Relaxed structures from a DFT study of one K atom on free-standing monolayer h-BN with a single N vacancy

They can include metastable forms and reference structures, such as a clean host or a free molecule. Learned potentials proposed many of the starting structures, and made any amorphous part.

A slab (B36KN35), relaxed in r2SCAN+rVV10:
72
Lattice="14.9964 0 0 -7.4982 12.9873 0 0 0 14" pbc="T T F"
N 4.939 0.006 5.587
N 7.497 0.008 5.591
N 10.055 0.006 5.586
B 0.972 0.684 5.596
B 3.641 0.707 5.598
B 6.218 0.717 5.603
B 8.776 0.718 5.602
B 11.352 0.708 5.593
B 14.017 0.692 5.579
B -2.53 11.551 5.635
B -0.001 11.552 5.62
B 2.53 11.552 5.638
N -5.151 12.982 5.558
N 5.149 12.984 5.556
N 3.705 2.154 5.71
N 6.232 2.161 5.66
N 8.761 2.161 5.656
N 11.287 2.155 5.698
B 4.971 2.872 5.727
B 7.496 2.876 5.702
B 10.022 2.873 5.718
B -1.257 9.397 5.749
N -3.781 10.837 5.726
N -1.262 10.838 5.653
N 1.261 10.838 5.655
N 3.781 10.839 5.732
B 12.532 2.865 5.849
N 4.986 4.319 5.83
N 7.497 4.32 5.804
N 10.007 4.319 5.82
B 8.751 5.043 5.849
N -2.509 8.676 5.819
N 0 8.678 5.792
N 2.509 8.676 5.826
B -3.766 9.398 5.825
B 1.257 9.397 5.752
B 3.765 9.399 5.833
B -5.051 11.559 5.769
B 5.052 11.561 5.773
N -1.203 2.148 5.923
N 1.198 2.144 5.941
B -0.001 2.925 5.939
B 2.46 2.862 5.864
N -2.487 4.323 5.915
N 2.484 4.321 5.928
B 3.739 5.046 5.887
B 6.243 5.043 5.854
B 11.255 5.047 5.876
B -1.253 5.072 5.942
B 1.251 5.072 5.95
N -3.75 6.497 5.897
N -1.254 6.515 5.911
N 1.252 6.515 5.917
N 3.748 6.497 5.907
N 6.247 6.489 5.936
N 8.747 6.489 5.93
B -2.506 7.233 5.877
B -0.001 7.237 5.876
B 2.505 7.233 5.885
B 5.002 7.223 5.925
B 9.993 7.223 5.916
N 5.009 8.672 5.932
N 9.986 8.67 5.923
N -0.001 4.362 5.985
B 7.497 7.216 5.977
B 6.259 9.404 6.025
B 8.736 9.402 6.019
N 7.498 8.662 6.062
N -6.266 10.853 6.077
N 6.267 10.856 6.084
B 7.502 11.603 6.35
K -0.027 1.104 8.444

A slab (B36KN35), relaxed in r2SCAN+rVV10:
72
Lattice="14.9964 0 0 -7.4982 12.9873 0 0 0 14" pbc="T T F"
B 1.06 0.491 5.596
N 1.151 2.027 5.557
B 2.415 2.791 5.6
N 2.457 4.266 5.588
B 1.222 5.011 5.633
B 3.712 5.017 5.606
N 3.737 6.48 5.595
B 2.488 7.202 5.625
B 4.991 7.232 5.604
N 5.014 8.696 5.59
B 3.752 9.393 5.646
B 6.271 9.468 5.594
N 6.301 10.946 5.558
B 7.59 11.784 5.578
N 3.699 2.123 5.715
B 4.955 2.86 5.732
N -0.021 4.285 5.719
N 4.969 4.308 5.663
B 6.221 5.045 5.701
N 1.238 6.467 5.653
N 6.234 6.497 5.654
B -0.007 7.191 5.747
B 7.481 7.233 5.711
N 2.5 8.652 5.664
N 7.491 8.689 5.692
N 3.761 10.833 5.742
N 6.215 2.15 5.836
B -0.032 2.825 5.764
N 7.471 4.323 5.8
B -1.26 5.018 5.814
B 8.724 5.048 5.839
N -1.258 6.467 5.809
N 8.726 6.497 5.807
N -0.001 8.639 5.795
B 1.25 9.368 5.761
B 8.729 9.411 5.841
N 1.252 10.812 5.838
B 2.506 11.539 5.844
B 5.021 11.573 5.779
B 3.69 0.69 5.869
B 6.221 0.706 5.896
B 8.738 0.711 5.932
N 8.725 2.157 5.937
B 7.47 2.876 5.855
N 9.975 4.322 5.918
N 12.484 4.304 5.909
B 11.233 5.034 5.901
N 11.231 6.482 5.88
B -2.506 7.191 5.865
B 9.98 7.214 5.862
N -2.502 8.635 5.904
N 9.98 8.663 5.904
B -3.751 9.357 5.935
B -1.25 9.359 5.877
N -1.249 10.805 5.923
N -6.257 10.862 5.919
B -4.984 11.514 5.938
B 0 11.53 5.896
N -5.061 12.943 5.943
N -2.533 12.969 5.935
N -0.016 12.976 5.918
N 2.498 12.981 5.94
B 11.256 0.71 6.027
B 9.98 2.876 5.971
B 12.493 2.856 6.01
N -3.74 10.796 5.983
B -2.499 11.525 5.954
N 13.746 2.126 6.071
N 11.232 2.154 6.057
N 5.019 12.978 6.086
B 13.781 0.688 6.348
K -6.568 12.414 8.442

A slab (B36KN35), relaxed in r2SCAN+rVV10:
72
Lattice="14.9964 0 0 -7.4982 12.9873 0 0 0 14" pbc="T T F"
B 13.922 0.501 5.604
N -1.17 2.038 5.557
B 12.563 2.801 5.602
N 12.521 4.276 5.588
B -1.242 5.023 5.63
B 11.266 5.027 5.606
N 8.744 6.507 5.648
N 11.24 6.49 5.595
B -2.507 7.213 5.627
B 9.986 7.243 5.602
N 9.963 8.706 5.591
B 8.707 9.478 5.59
N -6.321 10.956 5.558
B 7.386 11.791 5.57
N 11.279 2.133 5.723
B 10.023 2.87 5.738
N 0.002 4.297 5.712
N 10.008 4.318 5.664
B 8.757 5.055 5.698
N -1.258 6.478 5.652
B -0.012 7.202 5.746
B 7.496 7.243 5.702
N -2.52 8.663 5.67
N 7.486 8.698 5.683
B -3.772 9.404 5.652
N 8.763 2.16 5.844
B 0.012 2.837 5.759
N 7.506 4.333 5.797
B 1.241 5.029 5.806
B 6.253 5.058 5.832
N 1.239 6.479 5.803
N 6.251 6.507 5.797
N -0.018 8.65 5.8
B -1.27 9.379 5.769
B 6.248 9.42 5.832
N -3.781 10.844 5.751
B -5.042 11.584 5.784
N 7.496 -0.001 5.928
B 6.239 0.722 5.941
B 8.757 0.716 5.906
B 11.289 0.701 5.879
N 6.253 2.167 5.941
B 7.508 2.886 5.859
N 2.494 4.315 5.9
N 5.002 4.332 5.911
B 3.744 5.044 5.893
N 3.746 6.492 5.873
B 2.486 7.202 5.86
B 4.997 7.224 5.853
N 2.482 8.646 5.902
N 4.997 8.673 5.895
B 1.23 9.37 5.882
B 3.732 9.367 5.933
N -1.272 10.823 5.85
N 1.229 10.815 5.934
N 6.238 10.87 5.911
B -2.526 11.55 5.855
B -0.019 11.541 5.907
B 4.965 11.525 5.939
N 2.515 12.979 5.947
N 4.981 0.004 5.951
B 3.72 0.721 6.033
B 2.485 2.868 6.004
B 4.997 2.886 5.97
N 3.721 10.806 5.987
B 2.48 11.536 5.963
N 5.044 12.954 5.953
N 2.458 0.003 6.092
N 1.232 2.138 6.064
N 3.745 2.165 6.056
B 1.193 0.702 6.348
K 6.551 12.421 8.443

A slab (B36KN35), relaxed in r2SCAN+rVV10:
72
Lattice="14.9964 0 0 -7.4982 12.9873 0 0 0 14" pbc="T T F"
K 0.006 1.092 5.555
B 7.471 11.593 7.653
N 7.478 8.651 7.942
N 6.245 10.842 7.93
N 8.707 10.847 7.916
N -1.217 2.132 8.048
N -0.018 4.352 8.007
B -1.271 5.061 8.04
B 7.479 7.206 8.027
B 6.239 9.391 7.988
B 8.716 9.395 7.975
N 1.184 2.139 8.079
B -0.019 2.915 8.055
B 12.517 2.851 8.127
N 2.467 4.313 8.085
N 12.493 4.31 8.061
B 3.722 5.037 8.128
B 8.734 5.032 8.145
B 11.238 5.035 8.104
B 1.233 5.062 8.054
N -1.272 6.505 8.073
N 1.233 6.505 8.086
N 3.73 6.487 8.107
N 6.229 6.479 8.076
N 8.729 6.479 8.064
N 11.228 6.486 8.085
B -2.525 7.223 8.106
B -0.02 7.227 8.118
B 2.486 7.223 8.125
B 4.984 7.212 8.09
B 9.975 7.213 8.071
N 4.99 8.66 8.085
N 9.967 8.662 8.065
B 2.446 2.856 8.154
N 4.97 4.309 8.185
N 7.48 4.31 8.199
N 9.99 4.308 8.166
B 6.226 5.033 8.156
N -2.529 8.666 8.168
N -0.02 8.668 8.205
N 2.489 8.665 8.185
B -3.786 9.39 8.163
B -1.277 9.387 8.244
B 3.745 9.388 8.182
B 5.03 11.548 8.236
B -5.073 11.551 8.227
N 3.69 2.145 8.306
N 11.272 2.143 8.285
N 6.216 2.151 8.348
N 8.745 2.151 8.341
B 4.955 2.863 8.286
B 7.481 2.866 8.301
B 10.006 2.862 8.27
B 1.237 9.387 8.252
N -3.802 10.829 8.267
N -1.282 10.828 8.345
N 3.76 10.827 8.281
B 0.962 0.686 8.427
B 3.625 0.699 8.41
B 6.201 0.707 8.402
B 8.759 0.707 8.399
B 11.336 0.697 8.402
B 14.007 0.671 8.397
N 1.241 10.827 8.35
B -2.55 11.542 8.362
B -0.02 11.542 8.382
B 2.51 11.541 8.369
N -5.169 12.974 8.445
N -2.577 12.984 8.417
N -0.019 12.985 8.413
N 2.539 12.983 8.416
N 5.131 12.971 8.443

A slab (B36KN35), relaxed in r2SCAN+rVV10:
72
Lattice="14.9964 0 0 -7.4982 12.9873 0 0 0 14" pbc="T T F"
K 13.131 0.377 5.569
B 7.429 11.635 7.619
N -1.161 2.075 7.835
N 7.498 8.651 7.843
B 8.727 9.415 7.841
N 8.7 10.881 7.793
B 12.578 2.811 7.943
B 0.021 2.885 7.945
N -2.465 4.281 7.89
N 0.014 4.33 7.901
B -1.235 5.04 7.895
B 11.276 5.017 7.934
N -1.248 6.489 7.935
N 8.758 6.473 7.926
N 11.254 6.475 7.916
B 7.507 7.202 7.922
B 10 7.212 7.912
N 9.981 8.669 7.902
B 6.254 9.374 7.932
N 6.243 10.82 7.899
N 10.025 4.293 7.999
B 1.26 5.044 7.995
B 8.768 5.024 8.006
N 1.255 6.489 8.019
N 6.259 6.473 7.999
B -2.5 7.213 7.95
B 0.001 7.211 8.015
B 5.008 7.199 8.037
N 5.007 8.645 8.039
N -2.512 8.66 8.015
B -3.769 9.391 8.004
N 11.31 2.117 8.099
N 1.232 2.157 8.147
B 10.043 2.847 8.108
N 2.502 4.313 8.071
N 5.006 4.307 8.141
N 7.516 4.303 8.09
B 3.754 5.031 8.095
B 6.26 5.027 8.079
N 3.756 6.478 8.066
B 2.505 7.205 8.074
N 2.503 8.647 8.133
N -0.004 8.654 8.103
B -1.261 9.377 8.117
B 3.758 9.364 8.142
N -3.789 10.832 8.118
B -5.062 11.564 8.101
B 14.111 0.566 8.186
N 8.781 2.139 8.212
B 2.487 2.864 8.167
B 4.994 2.861 8.238
B 7.516 2.859 8.194
B 1.251 9.37 8.178
N -1.266 10.819 8.223
N 3.764 10.802 8.242
B -2.533 11.538 8.235
B 5.028 11.518 8.203
B 3.668 0.702 8.342
B 6.232 0.702 8.307
B 8.785 0.696 8.294
B 11.364 0.679 8.3
N 3.732 2.147 8.29
N 6.254 2.146 8.266
N 1.254 10.812 8.273
B -0.005 11.531 8.282
B 2.519 11.523 8.308
N 5.149 12.944 8.341
N -2.543 12.979 8.317
N 0.009 12.975 8.311
N 2.563 12.968 8.327
B 1.054 0.726 8.431
N -5.125 12.981 8.374

A slab (B36KN35), relaxed in r2SCAN+rVV10:
72
Lattice="14.9964 0 0 -7.4982 12.9873 0 0 0 14" pbc="T T F"
K -6.556 12.439 5.556
B 13.776 0.679 7.651
N 13.747 2.122 7.912
N 11.231 2.153 7.941
N 5.015 12.977 7.928
B 11.253 0.71 7.988
B 9.98 2.877 8.028
B 12.493 2.854 7.971
B -3.751 9.359 8.039
N -3.739 10.798 8.009
B 6.223 0.707 8.135
B 8.738 0.712 8.097
N 8.725 2.158 8.081
N 9.975 4.323 8.063
N 12.484 4.304 8.057
B 11.233 5.035 8.066
B 8.725 5.05 8.147
N 11.231 6.483 8.079
B -2.505 7.192 8.099
B 9.98 7.217 8.102
N -2.501 8.636 8.069
N 9.979 8.666 8.061
B -1.25 9.36 8.117
B 8.728 9.416 8.131
N -1.249 10.806 8.088
N -6.26 10.868 8.056
B -4.983 11.516 8.057
B -2.499 11.527 8.057
B 0 11.531 8.13
N -5.056 12.945 8.076
N -2.531 12.97 8.091
N -0.016 12.977 8.116
N 2.497 12.981 8.089
B 3.694 0.692 8.155
N 6.216 2.151 8.193
B -0.032 2.822 8.221
B 7.471 2.878 8.163
N 7.472 4.325 8.204
B -1.26 5.017 8.154
N -1.257 6.467 8.159
N 8.726 6.5 8.166
B -0.007 7.191 8.238
N -0.002 8.639 8.202
N 1.251 10.813 8.188
B 2.505 11.54 8.185
B 5.019 11.572 8.236
N 3.701 2.125 8.309
B 4.956 2.862 8.292
N -0.021 4.284 8.258
B 6.222 5.047 8.306
N 1.238 6.466 8.339
N 6.235 6.5 8.345
B 7.481 7.236 8.272
N 2.499 8.652 8.35
N 7.491 8.692 8.288
B 1.249 9.368 8.252
N 3.759 10.833 8.282
B 1.069 0.492 8.42
N 1.152 2.027 8.442
B 2.416 2.792 8.409
N 2.457 4.267 8.415
N 4.97 4.31 8.353
B 1.222 5.011 8.356
B 3.712 5.019 8.403
N 3.737 6.481 8.413
B 2.487 7.202 8.379
B 4.991 7.234 8.401
N 5.015 8.697 8.417
B 3.751 9.393 8.37
B 6.271 9.47 8.404
N 6.301 10.947 8.444
B 7.586 11.793 8.405

A slab (B36KN35), relaxed in r2SCAN+rVV10:
72
Lattice="14.9964 0 0 -7.4982 12.9873 0 0 0 14" pbc="T T F"
B 0.973 0.68 5.585
B 3.638 0.698 5.598
B 6.214 0.707 5.604
B 8.772 0.707 5.601
B 11.349 0.697 5.594
B 14.018 0.676 5.593
B -2.536 11.541 5.64
B -0.006 11.542 5.62
B 2.524 11.541 5.631
N -5.155 12.973 5.562
N -2.563 12.983 5.59
N -0.005 12.985 5.591
N 2.553 12.983 5.584
N 5.145 12.972 5.554
N 3.702 2.144 5.704
N 11.284 2.143 5.704
N 6.229 2.151 5.657
N 8.758 2.15 5.657
B 4.968 2.862 5.72
B 7.493 2.866 5.7
B 10.019 2.862 5.722
B -1.263 9.387 5.75
B 1.251 9.387 5.745
N -3.787 10.828 5.734
N -1.268 10.827 5.655
N 1.256 10.827 5.65
N 3.775 10.827 5.718
N 4.983 4.309 5.82
N 7.493 4.309 5.8
N 10.004 4.308 5.824
B 6.239 5.032 5.846
B 8.747 5.032 5.849
N -2.515 8.666 5.822
N -0.006 8.668 5.788
N 2.503 8.665 5.813
B -3.771 9.389 5.831
B 3.76 9.388 5.817
B -5.058 11.549 5.776
B 5.046 11.549 5.762
N -1.205 2.136 5.934
N 1.196 2.137 5.931
B -0.006 2.916 5.938
B 2.458 2.855 5.855
B 12.529 2.853 5.856
N -2.49 4.311 5.918
N 2.48 4.312 5.919
B 3.735 5.037 5.876
B 11.251 5.036 5.879
B -1.257 5.061 5.942
B 1.247 5.062 5.942
N -1.258 6.504 5.91
N 1.247 6.505 5.908
N 3.744 6.486 5.894
N 6.243 6.478 5.925
N 8.743 6.478 5.93
N 11.242 6.486 5.899
B -2.511 7.223 5.878
B -0.006 7.226 5.871
B 2.5 7.223 5.873
B 4.997 7.212 5.911
B 9.988 7.212 5.919
N 5.004 8.66 5.915
N 9.981 8.661 5.928
N -0.005 4.352 5.982
B 7.493 7.205 5.972
B 6.254 9.391 6.012
B 8.731 9.393 6.021
N 7.493 8.65 6.057
N 6.26 10.842 6.07
N 8.723 10.844 6.082
B 7.488 11.59 6.349
K 0.031 1.087 8.446
